Relaxed structures: I4/mmm KAgO(110) on P63/mmc MoTe2(0001)

3 cells of KAgO(110) on 10 of MoTe2(0001), with [1-1-1] along [11-20]; the film is strained by +1.8% and −4.6% in the plane and +1.1% along its normal. The learned potential PET-MAD placed the film on the substrate, for up to three pairs of terminations. DFT then relaxed up to 6 Å on each side of the interface, with the rest of the substrate held and the rest of the film rigid, and the same atoms of each slab alone.

The interface (36 Ag, 36 K, 40 Mo, 36 O and 80 Te atoms), relaxed in r2SCAN+rVV10:
228
Lattice="-7.0916 0 0 -1.7729 -15.3538 0 0 0 60.48" pbc="T T F"
Te -7.097 -14.33 6.849
Te -3.551 -14.33 6.849
Te -5.324 -11.259 6.849
Te -1.778 -11.259 6.849
Te -7.097 -8.189 6.849
Te -3.551 -8.189 6.849
Te -5.324 -5.118 6.849
Te -1.778 -5.118 6.849
Te -7.097 -2.047 6.849
Te -3.551 -2.047 6.849
Mo -5.326 -13.306 8.639
Mo -1.78 -13.306 8.639
Mo -7.099 -10.235 8.639
Mo -3.553 -10.235 8.639
Mo -5.326 -7.164 8.639
Mo -1.78 -7.164 8.639
Mo -7.099 -4.094 8.639
Mo -3.553 -4.094 8.639
Mo -5.326 -1.023 8.639
Mo -1.78 -1.023 8.639
Te -7.098 -14.33 10.432
Te -3.552 -14.33 10.432
Te -5.325 -11.26 10.432
Te -1.779 -11.26 10.432
Te -7.098 -8.189 10.432
Te -3.552 -8.189 10.432
Te -5.325 -5.118 10.432
Te -1.779 -5.118 10.432
Te -7.097 -2.047 10.432
Te -3.552 -2.047 10.432
Te -5.319 -13.307 13.91
Te -1.773 -13.307 13.91
Te -7.092 -10.236 13.91
Te -3.546 -10.236 13.91
Te -5.319 -7.165 13.91
Te -1.773 -7.165 13.91
Te -7.092 -4.094 13.91
Te -3.546 -4.094 13.91
Te -5.319 -1.024 13.91
Te -1.773 -1.024 13.91
Mo -7.092 -14.33 15.706
Mo -3.546 -14.33 15.706
Mo -5.319 -11.259 15.706
Mo -1.773 -11.259 15.706
Mo -7.092 -8.189 15.706
Mo -3.546 -8.189 15.706
Mo -5.319 -5.118 15.706
Mo -1.773 -5.118 15.706
Mo -7.092 -2.047 15.706
Mo -3.546 -2.047 15.706
Te -5.319 -13.307 17.501
Te -1.773 -13.307 17.501
Te -7.092 -10.236 17.501
Te -3.546 -10.236 17.501
Te -5.319 -7.165 17.501
Te -1.773 -7.165 17.501
Te -7.092 -4.094 17.501
Te -3.546 -4.094 17.501
Te -5.319 -1.024 17.501
Te -1.773 -1.024 17.501
Te -7.092 -14.33 21.03
Te -3.546 -14.33 21.03
Te -5.319 -11.259 21.03
Te -1.773 -11.259 21.03
Te -7.092 -8.189 21.03
Te -3.546 -8.189 21.03
Te -5.319 -5.118 21.03
Te -1.773 -5.118 21.03
Te -7.092 -2.047 21.03
Te -3.546 -2.047 21.03
Mo -5.319 -13.307 22.825
Mo -1.773 -13.307 22.825
Mo -7.092 -10.236 22.825
Mo -3.546 -10.236 22.825
Mo -5.319 -7.165 22.825
Mo -1.773 -7.165 22.825
Mo -7.092 -4.094 22.825
Mo -3.546 -4.094 22.825
Mo -5.319 -1.024 22.825
Mo -1.773 -1.024 22.825
Te -7.092 -14.33 24.621
Te -3.546 -14.33 24.621
Te -5.319 -11.259 24.621
Te -1.773 -11.259 24.621
Te -7.092 -8.189 24.621
Te -3.546 -8.189 24.621
Te -5.319 -5.118 24.621
Te -1.773 -5.118 24.621
Te -7.092 -2.047 24.621
Te -3.546 -2.047 24.621
Te -1.768 -13.321 28.148
Te -7.084 -10.254 28.131
Te -3.544 -10.254 28.136
Te -5.311 -7.175 28.125
Te -1.765 -7.175 28.116
Te -7.086 -4.1 28.119
Te -3.531 -4.096 28.133
Te -5.307 -1.025 28.138
Te -1.765 -1.024 28.131
Te -5.313 -13.314 28.157
Mo -3.539 -14.35 29.945
Mo -7.088 -14.342 29.944
Mo -5.319 -11.258 29.946
Mo -1.764 -11.265 29.929
Mo -7.093 -8.202 29.912
Mo -3.529 -8.199 29.913
Mo -5.317 -5.119 29.913
Mo -1.753 -5.136 29.921
Mo -7.088 -2.058 29.916
Mo -3.529 -2.045 29.931
Te -5.312 -13.312 31.736
Te -1.771 -13.309 31.724
Te -7.093 -10.232 31.734
Te -3.537 -10.234 31.726
Te -5.312 -7.171 31.685
Te -1.762 -7.175 31.72
Te -7.083 -4.109 31.717
Te -3.532 -4.108 31.693
Te -5.312 -1.045 31.726
Te -1.759 -1.042 31.738
K -7.329 -14.233 34.931
K -2.016 -9.13 34.944
K -6.892 -2.284 34.922
K -3.353 -12.542 34.96
O -2.597 -15.125 35.211
O -8.084 -11.65 35.215
Ag -6.22 -10.841 35.186
O -4.365 -10.021 35.241
K -5.144 -7.429 35.154
O -2.763 -6.545 35.246
Ag -0.915 -5.708 35.18
O -6.16 -4.873 35.247
K -3.778 -3.995 35.164
O -4.545 -1.397 35.24
Ag -2.689 -0.58 35.183
Ag -2.556 -15.141 37.262
Ag -8.12 -11.644 37.265
Ag -4.333 -10.04 37.288
Ag -2.772 -6.541 37.295
Ag -6.148 -4.887 37.295
Ag -4.577 -1.385 37.287
O -2.581 -15.152 39.319
O -8.096 -11.637 39.322
Ag -6.229 -10.839 39.335
O -4.361 -10.04 39.34
O -2.775 -6.524 39.346
O -6.14 -4.912 39.346
O -4.544 -1.395 39.34
Ag -2.675 -0.596 39.332
Ag -0.912 -5.717 39.359
K -7.28 -14.205 39.526
K -3.397 -12.583 39.525
K -1.963 -9.101 39.532
K -5.173 -7.463 39.534
K -3.742 -3.973 39.538
K -6.944 -2.333 39.528
K -2.497 -15.135 42.002
K -8.175 -11.66 42.004
K -4.27 -10.017 42.002
K -2.857 -6.542 42.004
K -6.043 -4.899 42.002
K -4.629 -1.424 42.004
O -7.202 -14.196 42.206
Ag -5.336 -13.397 42.199
O -3.47 -12.598 42.205
O -1.883 -9.078 42.206
Ag -7.109 -8.279 42.199
O -5.243 -7.48 42.205
O -3.656 -3.96 42.206
Ag -1.79 -3.161 42.199
O -7.016 -2.362 42.205
Ag -7.242 -14.198 44.259
Ag -3.433 -12.597 44.256
Ag -1.923 -9.08 44.259
Ag -5.206 -7.479 44.256
Ag -3.696 -3.962 44.259
Ag -6.979 -2.361 44.256
O -7.204 -14.188 46.311
Ag -5.338 -13.394 46.316
O -3.472 -12.6 46.306
O -1.885 -9.07 46.311
Ag -7.111 -8.276 46.316
O -5.244 -7.482 46.306
O -3.658 -3.953 46.311
Ag -1.792 -3.158 46.316
O -7.017 -2.365 46.306
K -2.498 -15.135 46.512
K -8.178 -11.66 46.511
K -4.27 -10.017 46.512
K -2.859 -6.542 46.511
K -6.043 -4.899 46.512
K -4.632 -1.424 46.511
K -7.289 -14.218 48.992
K -3.384 -12.576 48.99
K -1.97 -9.101 48.992
K -5.157 -7.458 48.99
K -3.743 -3.983 48.992
K -6.93 -2.34 48.99
O -2.584 -15.157 49.192
O -8.088 -11.637 49.193
Ag -6.223 -10.838 49.186
O -4.357 -10.039 49.192
O -2.769 -6.519 49.193
Ag -0.904 -5.72 49.186
O -6.13 -4.921 49.192
O -4.542 -1.401 49.193
Ag -2.677 -0.603 49.186
Ag -2.539 -15.128 51.242
Ag -8.142 -11.65 51.244
Ag -4.312 -10.01 51.242
Ag -2.824 -6.532 51.244
Ag -6.085 -4.892 51.242
Ag -4.596 -1.414 51.244
O -2.599 -15.117 53.289
O -8.093 -11.65 53.292
Ag -6.233 -10.822 53.299
O -4.372 -9.999 53.289
O -2.775 -6.532 53.292
Ag -0.914 -5.705 53.299
O -6.145 -4.881 53.289
O -4.548 -1.414 53.292
Ag -2.687 -0.587 53.299
K -7.338 -14.238 53.608
K -3.354 -12.533 53.607
K -2.019 -9.12 53.608
K -5.127 -7.415 53.607
K -3.792 -4.002 53.608
K -6.9 -2.297 53.607

The strained slab of I4/mmm KAgO(110) alone (36 Ag, 36 K and 36 O atoms), relaxed in r2SCAN+rVV10:
108
Lattice="-7.0916 0 0 -1.7729 -15.3538 0 0 0 32" pbc="T T F"
K -7.328 -14.245 6.69
K -3.342 -12.539 6.691
K -2.01 -9.128 6.69
K -5.115 -7.421 6.691
K -3.782 -4.01 6.69
K -6.888 -2.303 6.691
O -2.592 -15.129 6.963
O -8.078 -11.653 6.963
Ag -6.222 -10.832 6.967
O -4.365 -10.011 6.963
O -2.759 -6.535 6.963
Ag -0.903 -5.714 6.967
O -6.138 -4.893 6.963
O -4.532 -1.417 6.963
Ag -2.676 -0.596 6.967
Ag -2.548 -15.142 9.018
Ag -8.116 -11.65 9.017
Ag -4.321 -10.024 9.018
Ag -2.798 -6.532 9.017
Ag -6.094 -4.906 9.018
Ag -4.57 -1.414 9.017
O -2.574 -15.16 11.069
O -8.083 -11.642 11.069
Ag -6.215 -10.842 11.07
O -4.347 -10.042 11.069
O -2.764 -6.524 11.069
Ag -0.896 -5.724 11.07
O -6.12 -4.924 11.069
O -4.537 -1.406 11.069
Ag -2.669 -0.606 11.07
K -7.271 -14.216 11.268
K -3.385 -12.585 11.269
K -1.952 -9.098 11.268
K -5.158 -7.467 11.269
K -3.725 -3.981 11.268
K -6.931 -2.349 11.269
K -2.486 -15.14 13.737
K -8.164 -11.665 13.739
K -4.259 -10.022 13.737
K -2.845 -6.547 13.739
K -6.032 -4.904 13.737
K -4.619 -1.429 13.739
O -7.191 -14.201 13.94
Ag -5.325 -13.403 13.933
O -3.459 -12.603 13.94
O -1.872 -9.083 13.94
Ag -7.098 -8.285 13.933
O -5.232 -7.485 13.94
O -3.645 -3.965 13.94
Ag -1.779 -3.167 13.933
O -7.005 -2.367 13.94
Ag -7.231 -14.203 15.994
Ag -3.423 -12.602 15.991
Ag -1.912 -9.085 15.994
Ag -5.195 -7.484 15.991
Ag -3.685 -3.967 15.994
Ag -6.968 -2.366 15.991
O -7.193 -14.194 18.046
O -3.461 -12.606 18.041
O -1.874 -9.076 18.046
O -5.233 -7.488 18.041
O -3.647 -3.958 18.046
O -7.006 -2.37 18.041
Ag -5.327 -13.399 18.051
Ag -7.1 -8.282 18.051
Ag -1.781 -3.164 18.051
K -2.487 -15.14 18.247
K -8.167 -11.665 18.246
K -4.259 -10.022 18.247
K -2.848 -6.547 18.246
K -6.032 -4.904 18.247
K -4.621 -1.429 18.246
K -7.278 -14.224 20.726
K -3.373 -12.581 20.724
K -1.959 -9.106 20.726
K -5.146 -7.463 20.724
K -3.732 -3.988 20.726
K -6.918 -2.345 20.724
O -2.573 -15.162 20.927
O -8.077 -11.642 20.928
Ag -6.212 -10.844 20.921
O -4.346 -10.044 20.927
O -2.758 -6.524 20.928
Ag -0.893 -5.726 20.921
O -6.119 -4.926 20.927
O -4.531 -1.406 20.928
Ag -2.666 -0.608 20.921
Ag -2.529 -15.133 22.977
Ag -8.131 -11.655 22.978
Ag -4.301 -10.015 22.977
Ag -2.813 -6.537 22.978
Ag -6.074 -4.897 22.977
Ag -4.585 -1.419 22.978
O -2.588 -15.122 25.024
O -8.082 -11.655 25.027
Ag -6.222 -10.828 25.034
O -4.361 -10.004 25.024
O -2.764 -6.537 25.027
Ag -0.904 -5.71 25.034
O -6.134 -4.886 25.024
O -4.537 -1.419 25.027
Ag -2.676 -0.592 25.034
K -7.327 -14.243 25.343
K -3.343 -12.538 25.342
K -2.008 -9.126 25.343
K -5.116 -7.42 25.342
K -3.781 -4.008 25.343
K -6.889 -2.302 25.342
